Relaxed structures from a DFT study of these cases:
- a 2-atom Ag cluster on α-cristobalite SiO2(101) with 4.9 F per nm²
- a single Ag adatom on α-cristobalite SiO2(101) with 4.9 F per nm²
- a 3-atom Ag cluster on α-cristobalite SiO2(101) with 4.9 F per nm²
- a 4-atom Ag cluster on α-cristobalite SiO2(101) with 4.9 F per nm²
- a 5-atom Ag cluster on α-cristobalite SiO2(101) with 4.9 F per nm²
- a 6-atom Ag cluster on α-cristobalite SiO2(101) with 4.9 F per nm²

They can include metastable forms and reference structures, such as a clean host or a free molecule. Learned potentials proposed many of the starting structures, and made any amorphous part.

A slab (Ag4F8H8O56Si32), relaxed in r2SCAN+rVV10 with the first 40 atoms held:
108
Lattice="12.8567 0 0 -2.0524 12.6918 0 0 0 26.7" pbc="T T F"
H 7.08 2.814 2
H 3.353 5.987 2
H -0.375 9.16 2
H 8.755 12.333 2
H 1.73 0.184 2.474
H 10.859 3.357 2.474
H 7.132 6.53 2.474
H 3.405 9.703 2.474
O 5.86 1.102 3.332
O 2.133 4.275 3.332
O 11.262 7.448 3.332
O 7.535 10.621 3.332
Si 6.589 2.542 3.355
Si 2.862 5.715 3.355
Si -0.866 8.888 3.355
Si 8.264 12.061 3.355
Si 2.254 0.294 3.843
O 9.267 0.518 3.774
Si 11.383 3.467 3.843
O 5.539 3.691 3.774
Si 7.656 6.64 3.843
O 1.812 6.864 3.774
Si 3.929 9.813 3.843
O 10.941 10.037 3.774
O 0 2.816 3.898
O 9.129 5.989 3.898
O 5.402 9.162 3.898
O 1.675 12.335 3.898
Si 5.232 0.017 4.345
O 2.383 1.84 4.29
Si 1.505 3.19 4.345
O 11.512 5.013 4.29
Si 10.634 6.363 4.345
O 7.785 8.186 4.29
Si 6.907 9.536 4.345
O 4.058 11.359 4.29
O 7.806 2.578 4.414
O 4.078 5.75 4.414
O 0.351 8.923 4.414
O 9.48 12.096 4.414
Si 9.105 1.719 4.847
Si 5.376 4.891 4.846
Si 1.648 8.064 4.844
Si 10.779 11.238 4.849
O 10.408 2.675 4.866
O 6.68 5.846 4.867
O 2.953 9.019 4.867
O -0.773 12.192 4.865
O 5.267 0.658 5.83
O 1.537 3.825 5.832
O 10.661 6.991 5.834
O 6.928 10.159 5.837
O 8.913 1.127 6.334
O 5.169 4.296 6.332
O 1.44 7.462 6.325
O 10.585 10.652 6.338
Si 4.703 0.347 7.308
O 0.232 2.081 7.265
Si 0.958 3.523 7.306
O 9.345 5.288 7.312
Si 10.096 6.722 7.322
O 5.637 8.444 7.329
Si 6.388 9.877 7.331
O 1.925 11.596 7.258
O 3.636 1.483 7.737
O -0.084 4.676 7.731
O 9.057 7.88 7.732
O 5.342 11.037 7.745
Si 9.509 1.293 7.831
Si 5.776 4.44 7.824
Si 2.054 7.602 7.813
Si -1.666 10.791 7.834
O 10.977 0.633 7.918
O 7.244 3.779 7.896
O 3.523 6.94 7.876
O -0.187 10.144 7.899
O 9.655 2.848 8.237
O 2.207 9.155 8.23
O -1.525 12.349 8.25
Si 12.492 0.994 8.305
Si 8.751 4.174 8.31
O 5.914 5.988 8.257
Si 5.025 7.327 8.314
Si 1.331 10.499 8.28
O 5.894 0.382 8.392
O 2.17 3.549 8.379
O 11.316 6.741 8.381
O 7.602 9.917 8.386
O 8.491 0.538 8.823
Si 3.482 2.711 8.768
O 4.784 3.644 8.822
Si -0.24 5.889 8.79
O 1.069 6.825 8.821
Si 8.905 9.074 8.821
O 10.233 9.977 8.829
Si 5.167 12.249 8.796
F -0.218 1.652 9.733
F 1.434 11.11 9.729
F 8.781 4.745 9.774
F 5.037 7.893 9.78
F 3.255 2.121 10.222
F -0.438 5.303 10.229
F 8.698 8.426 10.23
F 4.972 11.676 10.245
Ag 7.841 11.798 11.133
Ag 1.825 0.332 11.417
Ag 10.314 11.69 11.769
Ag -0.213 10.928 12.909

A slab (Ag4F8H8O56Si32), relaxed in r2SCAN+rVV10 with the first 40 atoms held:
108
Lattice="12.8567 0 0 -2.0524 12.6918 0 0 0 26.7" pbc="T T F"
H 7.08 2.814 2
H 3.353 5.987 2
H -0.375 9.16 2
H 8.755 12.333 2
H 1.73 0.184 2.474
H 10.859 3.357 2.474
H 7.132 6.53 2.474
H 3.405 9.703 2.474
O 5.86 1.102 3.332
O 2.133 4.275 3.332
O 11.262 7.448 3.332
O 7.535 10.621 3.332
Si 6.589 2.542 3.355
Si 2.862 5.715 3.355
Si -0.866 8.888 3.355
Si 8.264 12.061 3.355
Si 2.254 0.294 3.843
O 9.267 0.518 3.774
Si 11.383 3.467 3.843
O 5.539 3.691 3.774
Si 7.656 6.64 3.843
O 1.812 6.864 3.774
Si 3.929 9.813 3.843
O 10.941 10.037 3.774
O 0 2.816 3.898
O 9.129 5.989 3.898
O 5.402 9.162 3.898
O 1.675 12.335 3.898
Si 5.232 0.017 4.345
O 2.383 1.84 4.29
Si 1.505 3.19 4.345
O 11.512 5.013 4.29
Si 10.634 6.363 4.345
O 7.785 8.186 4.29
Si 6.907 9.536 4.345
O 4.058 11.359 4.29
O 7.806 2.578 4.414
O 4.078 5.75 4.414
O 0.351 8.923 4.414
O 9.48 12.096 4.414
Si 9.103 1.718 4.847
Si 5.376 4.891 4.845
Si 1.649 8.065 4.846
Si 10.78 11.239 4.847
O 10.407 2.673 4.867
O 6.68 5.846 4.867
O 2.954 9.019 4.866
O -0.773 12.194 4.865
O 5.268 0.655 5.83
O 1.533 3.82 5.833
O 10.658 6.989 5.835
O 6.931 10.162 5.835
O 8.898 1.123 6.332
O 5.168 4.294 6.328
O 1.442 7.478 6.334
O 10.597 10.649 6.336
Si 4.701 0.356 7.309
O 0.22 2.095 7.288
Si 0.963 3.531 7.316
O 9.355 5.261 7.302
Si 10.098 6.696 7.319
O 5.631 8.437 7.306
Si 6.364 9.877 7.317
O 1.925 11.601 7.268
O 3.643 1.5 7.727
O -0.083 4.686 7.73
O 9.038 7.843 7.733
O 5.318 11.031 7.733
Si 9.499 1.268 7.827
Si 5.769 4.436 7.822
Si 2.047 7.613 7.828
Si -1.671 10.805 7.838
O 10.968 0.609 7.901
O 7.24 3.776 7.895
O 3.519 6.954 7.891
O -0.195 10.16 7.936
O 9.641 2.821 8.25
O 5.916 5.989 8.245
Si 12.476 1 8.309
Si 8.749 4.156 8.306
Si 5.028 7.327 8.306
O 2.195 9.165 8.258
Si 1.328 10.514 8.299
O -1.539 12.358 8.256
O 5.903 0.392 8.386
O 2.173 3.554 8.385
O 11.305 6.732 8.387
O 7.574 9.909 8.386
O 8.51 0.49 8.83
Si 3.481 2.707 8.79
O 4.781 3.655 8.824
Si -0.243 5.888 8.801
O 1.071 6.814 8.825
Si 8.885 9.065 8.773
O 10.186 9.997 8.805
Si 5.158 12.237 8.796
F 1.457 11.171 9.735
F 12.519 1.631 9.751
F 8.787 4.742 9.765
F 5.074 7.905 9.767
F 3.283 2.113 10.226
F -0.441 5.274 10.23
F 8.679 8.479 10.226
F 4.95 11.648 10.232
Ag -0.042 8.11 11.603
Ag -0.199 10.8 11.75
Ag 10.483 9.434 11.876
Ag 10.319 12.124 11.911

A slab (Ag4F8H8O56Si32), relaxed in r2SCAN+rVV10 with the first 40 atoms held:
108
Lattice="12.8567 0 0 -2.0524 12.6918 0 0 0 26.7" pbc="T T F"
H 7.08 2.814 2
H 3.353 5.987 2
H -0.375 9.16 2
H 8.755 12.333 2
H 1.73 0.184 2.474
H 10.859 3.357 2.474
H 7.132 6.53 2.474
H 3.405 9.703 2.474
O 5.86 1.102 3.332
O 2.133 4.275 3.332
O 11.262 7.448 3.332
O 7.535 10.621 3.332
Si 6.589 2.542 3.355
Si 2.862 5.715 3.355
Si -0.866 8.888 3.355
Si 8.264 12.061 3.355
Si 2.254 0.294 3.843
O 9.267 0.518 3.774
Si 11.383 3.467 3.843
O 5.539 3.691 3.774
Si 7.656 6.64 3.843
O 1.812 6.864 3.774
Si 3.929 9.813 3.843
O 10.941 10.037 3.774
O 0 2.816 3.898
O 9.129 5.989 3.898
O 5.402 9.162 3.898
O 1.675 12.335 3.898
Si 5.232 0.017 4.345
O 2.383 1.84 4.29
Si 1.505 3.19 4.345
O 11.512 5.013 4.29
Si 10.634 6.363 4.345
O 7.785 8.186 4.29
Si 6.907 9.536 4.345
O 4.058 11.359 4.29
O 7.806 2.578 4.414
O 4.078 5.75 4.414
O 0.351 8.923 4.414
O 9.48 12.096 4.414
Si 9.103 1.718 4.846
Si 5.376 4.891 4.845
Si 1.649 8.065 4.846
Si 10.781 11.239 4.847
O 10.407 2.673 4.866
O 6.68 5.846 4.866
O 2.954 9.019 4.866
O -0.774 12.194 4.864
O 5.267 0.653 5.83
O 1.532 3.819 5.834
O 10.656 6.988 5.836
O 6.932 10.161 5.836
O 8.896 1.124 6.331
O 5.168 4.294 6.327
O 1.442 7.478 6.333
O 10.599 10.649 6.336
Si 4.698 0.353 7.309
O 0.216 2.094 7.285
Si 0.961 3.529 7.315
O 9.354 5.257 7.3
Si 10.097 6.692 7.319
O 5.627 8.433 7.299
Si 6.361 9.873 7.316
O 1.921 11.598 7.266
O 3.641 1.496 7.727
O -0.086 4.683 7.729
O 9.036 7.838 7.736
O 5.316 11.026 7.732
Si 9.495 1.267 7.827
Si 5.766 4.435 7.823
Si 2.045 7.611 7.827
Si -1.671 10.805 7.837
O 10.965 0.608 7.901
O 7.237 3.776 7.896
O 3.517 6.953 7.892
O -0.197 10.161 7.942
O 5.912 5.987 8.247
Si 12.472 1 8.307
O 9.635 2.818 8.254
Si 8.746 4.155 8.306
Si 5.025 7.326 8.303
O 2.192 9.162 8.258
Si 1.327 10.514 8.302
O -1.543 12.358 8.255
O 5.899 0.387 8.386
O 2.168 3.548 8.386
O 11.303 6.728 8.388
O 7.568 9.899 8.388
O 8.505 0.487 8.828
Si 3.478 2.704 8.789
O 4.777 3.653 8.822
Si -0.245 5.885 8.8
O 1.069 6.811 8.823
Si 8.883 9.062 8.771
O 10.181 10 8.801
Si 5.155 12.233 8.795
F 12.515 1.632 9.748
F 1.465 11.171 9.734
F 8.785 4.745 9.763
F 5.074 7.909 9.762
F 3.283 2.111 10.226
F -0.442 5.271 10.229
F 8.69 8.484 10.23
F 4.949 11.645 10.232
Ag 0.029 8.1 11.614
Ag 10.56 9.453 11.783
Ag -0.097 10.783 11.869
Ag 10.438 12.142 11.946

A slab (Ag4F8H8O56Si32), relaxed in r2SCAN+rVV10 with the first 40 atoms held:
108
Lattice="12.8567 0 0 -2.0524 12.6918 0 0 0 26.7" pbc="T T F"
H 7.08 2.814 2
H 3.353 5.987 2
H -0.375 9.16 2
H 8.755 12.333 2
H 1.73 0.184 2.474
H 10.859 3.357 2.474
H 7.132 6.53 2.474
H 3.405 9.703 2.474
O 5.86 1.102 3.332
O 2.133 4.275 3.332
O 11.262 7.448 3.332
O 7.535 10.621 3.332
Si 6.589 2.542 3.355
Si 2.862 5.715 3.355
Si -0.866 8.888 3.355
Si 8.264 12.061 3.355
Si 2.254 0.294 3.843
O 9.267 0.518 3.774
Si 11.383 3.467 3.843
O 5.539 3.691 3.774
Si 7.656 6.64 3.843
O 1.812 6.864 3.774
Si 3.929 9.813 3.843
O 10.941 10.037 3.774
O 0 2.816 3.898
O 9.129 5.989 3.898
O 5.402 9.162 3.898
O 1.675 12.335 3.898
Si 5.232 0.017 4.345
O 2.383 1.84 4.29
Si 1.505 3.19 4.345
O 11.512 5.013 4.29
Si 10.634 6.363 4.345
O 7.785 8.186 4.29
Si 6.907 9.536 4.345
O 4.058 11.359 4.29
O 7.806 2.578 4.414
O 4.078 5.75 4.414
O 0.351 8.923 4.414
O 9.48 12.096 4.414
Si 9.106 1.719 4.846
Si 5.375 4.892 4.846
Si 1.649 8.065 4.845
Si 10.778 11.238 4.846
O 10.407 2.675 4.866
O 6.68 5.846 4.865
O 2.953 9.02 4.865
O -0.773 12.191 4.865
O 5.261 0.646 5.834
O 1.537 3.827 5.83
O 10.664 6.996 5.831
O 6.933 10.161 5.836
O 8.922 1.121 6.334
O 5.168 4.298 6.33
O 1.444 7.47 6.329
O 10.572 10.646 6.33
Si 4.698 0.361 7.319
O 0.245 2.082 7.267
Si 0.97 3.527 7.311
O 9.335 5.282 7.28
Si 10.092 6.711 7.313
O 5.629 8.446 7.316
Si 6.381 9.875 7.324
O 1.922 11.61 7.31
O 3.651 1.511 7.736
O -0.084 4.673 7.731
O 9.046 7.866 7.726
O 5.333 11.035 7.737
Si 9.528 1.299 7.824
Si 5.766 4.446 7.826
Si 2.042 7.611 7.824
Si -1.672 10.786 7.82
O 10.993 0.645 7.941
O 7.235 3.783 7.9
O 3.514 6.952 7.896
O -0.199 10.13 7.876
O 9.645 2.854 8.225
O 5.913 5.998 8.247
O -1.527 12.337 8.242
Si 12.52 0.997 8.314
Si 8.743 4.181 8.295
Si 5.021 7.333 8.312
O 2.191 9.162 8.251
Si 1.305 10.502 8.305
O 5.913 0.401 8.384
O 2.175 3.562 8.383
O 11.297 6.722 8.385
O 7.59 9.916 8.389
O 8.524 0.507 8.82
Si 3.482 2.719 8.797
O 4.779 3.668 8.83
Si -0.249 5.88 8.792
O 1.05 6.83 8.821
Si 8.896 9.066 8.8
O 10.215 9.983 8.82
Si 5.167 12.249 8.78
F -0.195 1.633 9.744
F 8.787 4.791 9.746
F 5.059 7.911 9.773
F 1.341 11.082 9.765
F 3.28 2.131 10.234
F -0.446 5.298 10.232
F 8.694 8.453 10.229
F 5.005 11.696 10.242
Ag 9.565 0.379 11.17
Ag 9.401 11.221 11.692
Ag 9.796 2.947 11.975
Ag 11.591 1.058 12.605

A slab (Ag4F8H8O56Si32), relaxed in r2SCAN+rVV10 with the first 40 atoms held:
108
Lattice="12.8567 0 0 -2.0524 12.6918 0 0 0 26.7" pbc="T T F"
H 7.08 2.814 2
H 3.353 5.987 2
H -0.375 9.16 2
H 8.755 12.333 2
H 1.73 0.184 2.474
H 10.859 3.357 2.474
H 7.132 6.53 2.474
H 3.405 9.703 2.474
O 5.86 1.102 3.332
O 2.133 4.275 3.332
O 11.262 7.448 3.332
O 7.535 10.621 3.332
Si 6.589 2.542 3.355
Si 2.862 5.715 3.355
Si -0.866 8.888 3.355
Si 8.264 12.061 3.355
Si 2.254 0.294 3.843
O 9.267 0.518 3.774
Si 11.383 3.467 3.843
O 5.539 3.691 3.774
Si 7.656 6.64 3.843
O 1.812 6.864 3.774
Si 3.929 9.813 3.843
O 10.941 10.037 3.774
O 0 2.816 3.898
O 9.129 5.989 3.898
O 5.402 9.162 3.898
O 1.675 12.335 3.898
Si 5.232 0.017 4.345
O 2.383 1.84 4.29
Si 1.505 3.19 4.345
O 11.512 5.013 4.29
Si 10.634 6.363 4.345
O 7.785 8.186 4.29
Si 6.907 9.536 4.345
O 4.058 11.359 4.29
O 7.806 2.578 4.414
O 4.078 5.75 4.414
O 0.351 8.923 4.414
O 9.48 12.096 4.414
Si 9.104 1.719 4.846
Si 5.376 4.891 4.846
Si 1.649 8.064 4.844
Si 10.779 11.238 4.847
O 10.407 2.674 4.865
O 6.68 5.847 4.866
O 2.953 9.018 4.866
O -0.773 12.192 4.866
O 5.262 0.649 5.833
O 1.54 3.83 5.829
O 10.665 6.988 5.835
O 6.928 10.163 5.835
O 8.899 1.128 6.332
O 5.171 4.298 6.33
O 1.438 7.465 6.326
O 10.591 10.646 6.339
O 0.225 2.094 7.249
Si 4.696 0.361 7.316
Si 0.966 3.53 7.306
O 9.344 5.283 7.313
Si 10.103 6.708 7.32
O 5.629 8.445 7.315
Si 6.368 9.882 7.322
O 1.91 11.612 7.289
O 3.644 1.512 7.728
O -0.082 4.683 7.726
O 9.064 7.876 7.721
O 5.327 11.038 7.742
Si 9.499 1.286 7.827
Si 5.768 4.444 7.826
Si 2.047 7.609 7.816
Si -1.662 10.816 7.83
O 10.969 0.628 7.895
O 7.238 3.784 7.901
O 3.517 6.948 7.881
O -0.196 10.158 7.937
O 9.645 2.839 8.241
O 5.916 5.997 8.246
O 2.196 9.162 8.23
O -1.547 12.369 8.247
Si 12.477 1.02 8.292
Si 8.746 4.168 8.313
Si 5.021 7.331 8.307
Si 1.329 10.511 8.312
O 5.897 0.393 8.39
O 2.165 3.552 8.386
O 11.311 6.738 8.388
O 7.586 9.915 8.381
O 8.498 0.518 8.823
Si 3.478 2.715 8.794
O 4.773 3.668 8.824
Si -0.238 5.886 8.793
O 1.063 6.831 8.824
Si 8.889 9.071 8.788
O 10.203 10.015 8.832
Si 5.158 12.25 8.797
F 12.553 1.691 9.712
F 8.787 4.747 9.773
F 5.05 7.906 9.769
F 1.449 11.091 9.769
F 3.286 2.127 10.233
F -0.44 5.3 10.23
F 8.722 8.477 10.229
F 4.963 11.67 10.242
Ag 10.214 11.093 11.123
Ag 7.805 12.243 11.548
Ag -0.34 12.165 11.993
Ag 12.153 0.501 12.596

A slab (Ag4F8H8O56Si32), relaxed in PBEsol with the first 40 atoms held:
108
Lattice="12.8567 0 0 -2.0524 12.6918 0 0 0 26.7" pbc="T T F"
H 7.08 2.814 2
H 3.353 5.987 2
H -0.375 9.16 2
H 8.755 12.333 2
H 1.73 0.184 2.474
H 10.859 3.357 2.474
H 7.132 6.53 2.474
H 3.405 9.703 2.474
O 5.86 1.102 3.332
O 2.133 4.275 3.332
O 11.262 7.448 3.332
O 7.535 10.621 3.332
Si 6.589 2.542 3.355
Si 2.862 5.715 3.355
Si -0.866 8.888 3.355
Si 8.264 12.061 3.355
Si 2.254 0.294 3.843
O 9.267 0.518 3.774
Si 11.383 3.467 3.843
O 5.539 3.691 3.774
Si 7.656 6.64 3.843
O 1.812 6.864 3.774
Si 3.929 9.813 3.843
O 10.941 10.037 3.774
O 0 2.816 3.898
O 9.129 5.989 3.898
O 5.402 9.162 3.898
O 1.675 12.335 3.898
Si 5.232 0.017 4.345
O 2.383 1.84 4.29
Si 1.505 3.19 4.345
O 11.512 5.013 4.29
Si 10.634 6.363 4.345
O 7.785 8.186 4.29
Si 6.907 9.536 4.345
O 4.058 11.359 4.29
O 7.806 2.578 4.414
O 4.078 5.75 4.414
O 0.351 8.923 4.414
O 9.48 12.096 4.414
Si 9.106 1.718 4.859
O 10.414 2.675 4.882
Si 5.379 4.891 4.858
O 6.686 5.848 4.882
Si 1.652 8.064 4.859
O 2.96 9.021 4.882
Si 10.783 11.238 4.859
O -0.767 12.195 4.881
O 5.263 0.641 5.845
O 1.539 3.811 5.845
O 10.657 6.984 5.848
O 6.936 10.155 5.848
O 8.899 1.131 6.354
O 5.172 4.301 6.352
O 1.444 7.483 6.357
O 10.592 10.652 6.357
Si 4.706 0.361 7.34
O 0.22 2.103 7.339
Si 0.973 3.539 7.34
Si 10.108 6.703 7.347
O 5.629 8.443 7.346
Si 6.375 9.881 7.343
O 1.915 11.608 7.335
O 9.358 5.267 7.35
O 3.65 1.518 7.75
O -0.073 4.706 7.74
O 9.05 7.861 7.764
O 5.326 11.044 7.751
O 10.975 0.6 7.928
Si 9.506 1.277 7.855
O 7.247 3.768 7.927
Si 5.778 4.447 7.852
O 3.524 6.945 7.926
Si 2.053 7.62 7.859
Si -1.669 10.811 7.863
O -0.198 10.138 7.957
O 9.662 2.829 8.295
O 5.937 6 8.289
O 2.212 9.173 8.302
O -1.516 12.364 8.291
O 5.913 0.412 8.419
Si 12.479 1.001 8.361
O 2.182 3.579 8.418
Si 8.753 4.16 8.361
O 11.319 6.755 8.419
Si 5.03 7.333 8.358
O 7.582 9.925 8.423
Si 1.317 10.512 8.361
Si 3.49 2.721 8.826
Si -0.233 5.895 8.834
Si 8.896 9.076 8.822
Si 5.167 12.245 8.829
O 8.521 0.503 8.876
O 4.793 3.672 8.871
O 1.08 6.831 8.876
O 10.193 10.025 8.862
F 12.511 1.6 9.822
F 8.78 4.732 9.833
F 5.068 7.902 9.831
F 1.401 11.127 9.824
F 3.286 2.128 10.271
F -0.441 5.262 10.263
F 8.688 8.495 10.284
F 4.956 11.652 10.273
Ag -0.09 7.963 11.972
Ag -0.15 10.636 12.033
Ag 10.488 9.359 12.138
Ag 10.443 12.028 12.322

A slab (Ag4F8H8O56Si32), relaxed in rev-vdW-DF2 with the first 40 atoms held:
108
Lattice="12.8567 0 0 -2.0524 12.6918 0 0 0 26.7" pbc="T T F"
H 7.08 2.814 2
H 3.353 5.987 2
H -0.375 9.16 2
H 8.755 12.333 2
H 1.73 0.184 2.474
H 10.859 3.357 2.474
H 7.132 6.53 2.474
H 3.405 9.703 2.474
O 5.86 1.102 3.332
O 2.133 4.275 3.332
O 11.262 7.448 3.332
O 7.535 10.621 3.332
Si 6.589 2.542 3.355
Si 2.862 5.715 3.355
Si -0.866 8.888 3.355
Si 8.264 12.061 3.355
Si 2.254 0.294 3.843
O 9.267 0.518 3.774
Si 11.383 3.467 3.843
O 5.539 3.691 3.774
Si 7.656 6.64 3.843
O 1.812 6.864 3.774
Si 3.929 9.813 3.843
O 10.941 10.037 3.774
O 0 2.816 3.898
O 9.129 5.989 3.898
O 5.402 9.162 3.898
O 1.675 12.335 3.898
Si 5.232 0.017 4.345
O 2.383 1.84 4.29
Si 1.505 3.19 4.345
O 11.512 5.013 4.29
Si 10.634 6.363 4.345
O 7.785 8.186 4.29
Si 6.907 9.536 4.345
O 4.058 11.359 4.29
O 7.806 2.578 4.414
O 4.078 5.75 4.414
O 0.351 8.923 4.414
O 9.48 12.096 4.414
Si 9.104 1.715 4.865
O 10.415 2.674 4.892
Si 5.377 4.888 4.864
O 6.688 5.847 4.892
Si 1.65 8.061 4.865
O 2.962 9.02 4.892
Si 10.781 11.235 4.866
O -0.766 12.194 4.891
O 5.265 0.656 5.843
O 1.54 3.825 5.844
O 10.66 6.995 5.847
O 6.934 10.168 5.847
O 8.888 1.113 6.357
O 5.161 4.283 6.355
O 1.431 7.465 6.359
O 10.579 10.636 6.361
Si 4.686 0.358 7.33
O 0.214 2.083 7.297
Si 0.952 3.533 7.329
O 9.347 5.252 7.322
Si 10.088 6.7 7.338
O 5.62 8.429 7.321
Si 6.354 9.88 7.336
O 1.906 11.594 7.294
O 3.613 1.505 7.741
O -0.112 4.691 7.73
O 9.018 7.854 7.747
O 5.29 11.035 7.745
O 10.971 0.571 7.931
Si 9.5 1.254 7.861
O 7.242 3.74 7.93
Si 5.771 4.424 7.859
O 3.518 6.915 7.927
Si 2.045 7.595 7.862
Si -1.676 10.788 7.869
O -0.203 10.109 7.96
Si 12.482 0.989 8.341
O 9.667 2.813 8.291
Si 8.754 4.146 8.348
O 5.941 5.982 8.288
Si 5.03 7.318 8.345
O 2.214 9.154 8.299
Si 1.32 10.499 8.337
O -1.513 12.346 8.299
O 5.883 0.408 8.426
O 2.15 3.57 8.427
O 11.29 6.751 8.428
O 7.557 9.929 8.428
Si 3.461 2.706 8.829
Si -0.262 5.879 8.834
Si 8.868 9.065 8.819
Si 5.139 12.234 8.834
O 8.505 0.485 8.88
O 4.773 3.652 8.875
O 1.059 6.812 8.877
O 10.18 10.002 8.868
F 12.526 1.627 9.791
F 8.79 4.743 9.816
F 5.072 7.911 9.815
F 1.413 11.146 9.791
F 3.255 2.096 10.272
F -0.473 5.239 10.264
F 8.656 8.459 10.274
F 4.925 11.628 10.277
Ag -0.009 8.079 12.017
Ag -0.209 10.798 12.058
Ag 10.464 9.393 12.193
Ag 10.268 12.108 12.271

A slab (Ag4F8H8O56Si32), relaxed in PBEsol with the first 40 atoms held:
108
Lattice="12.8567 0 0 -2.0524 12.6918 0 0 0 26.7" pbc="T T F"
H 7.08 2.814 2
H 3.353 5.987 2
H -0.375 9.16 2
H 8.755 12.333 2
H 1.73 0.184 2.474
H 10.859 3.357 2.474
H 7.132 6.53 2.474
H 3.405 9.703 2.474
O 5.86 1.102 3.332
O 2.133 4.275 3.332
O 11.262 7.448 3.332
O 7.535 10.621 3.332
Si 6.589 2.542 3.355
Si 2.862 5.715 3.355
Si -0.866 8.888 3.355
Si 8.264 12.061 3.355
Si 2.254 0.294 3.843
O 9.267 0.518 3.774
Si 11.383 3.467 3.843
O 5.539 3.691 3.774
Si 7.656 6.64 3.843
O 1.812 6.864 3.774
Si 3.929 9.813 3.843
O 10.941 10.037 3.774
O 0 2.816 3.898
O 9.129 5.989 3.898
O 5.402 9.162 3.898
O 1.675 12.335 3.898
Si 5.232 0.017 4.345
O 2.383 1.84 4.29
Si 1.505 3.19 4.345
O 11.512 5.013 4.29
Si 10.634 6.363 4.345
O 7.785 8.186 4.29
Si 6.907 9.536 4.345
O 4.058 11.359 4.29
O 7.806 2.578 4.414
O 4.078 5.75 4.414
O 0.351 8.923 4.414
O 9.48 12.096 4.414
Si 9.106 1.718 4.859
O 10.414 2.674 4.883
Si 5.379 4.891 4.858
O 6.686 5.848 4.882
Si 1.652 8.064 4.858
O 2.959 9.022 4.881
Si 10.782 11.237 4.86
O -0.767 12.194 4.881
O 5.262 0.647 5.842
O 1.536 3.815 5.845
O 10.666 6.991 5.843
O 6.938 10.158 5.846
O 8.909 1.132 6.363
O 5.173 4.304 6.354
O 1.448 7.476 6.353
O 10.579 10.655 6.358
Si 4.712 0.385 7.341
Si 0.984 3.546 7.345
O 9.352 5.292 7.342
Si 10.109 6.726 7.342
Si 6.394 9.893 7.348
O 0.244 2.104 7.351
O 5.628 8.467 7.368
O 1.931 11.632 7.363
O -0.068 4.709 7.749
O 9.06 7.892 7.743
O 5.351 11.071 7.743
O 3.664 1.545 7.751
Si 9.532 1.308 7.854
O 7.251 3.78 7.924
Si 5.784 4.462 7.852
O 3.527 6.949 7.925
Si 2.057 7.627 7.853
O -0.186 10.134 7.917
Si -1.661 10.802 7.856
O 10.993 0.628 7.951
O 9.669 2.86 8.283
O 5.947 6.017 8.278
O 2.224 9.182 8.281
O -1.507 12.354 8.293
O 5.94 0.452 8.4
Si 12.509 1.003 8.38
O 2.197 3.603 8.417
Si 8.753 4.189 8.358
O 11.32 6.767 8.416
Si 5.03 7.343 8.365
O 7.606 9.95 8.418
Si 1.318 10.516 8.361
Si 3.501 2.744 8.833
Si -0.231 5.907 8.831
Si 8.908 9.084 8.836
Si 5.172 12.264 8.817
O 8.546 0.522 8.894
O 4.802 3.696 8.881
O 1.071 6.861 8.876
O 10.227 10.011 8.878
F 12.575 1.593 9.84
F 8.776 4.773 9.825
F 5.057 7.896 9.843
F 1.356 11.074 9.837
F 3.297 2.146 10.274
F -0.438 5.316 10.274
F 8.691 8.461 10.267
F 4.963 11.688 10.269
Ag 9.578 0.504 11.142
Ag 9.085 11.164 11.963
Ag 9.44 2.831 12.488
Ag 10.962 0.793 13.275
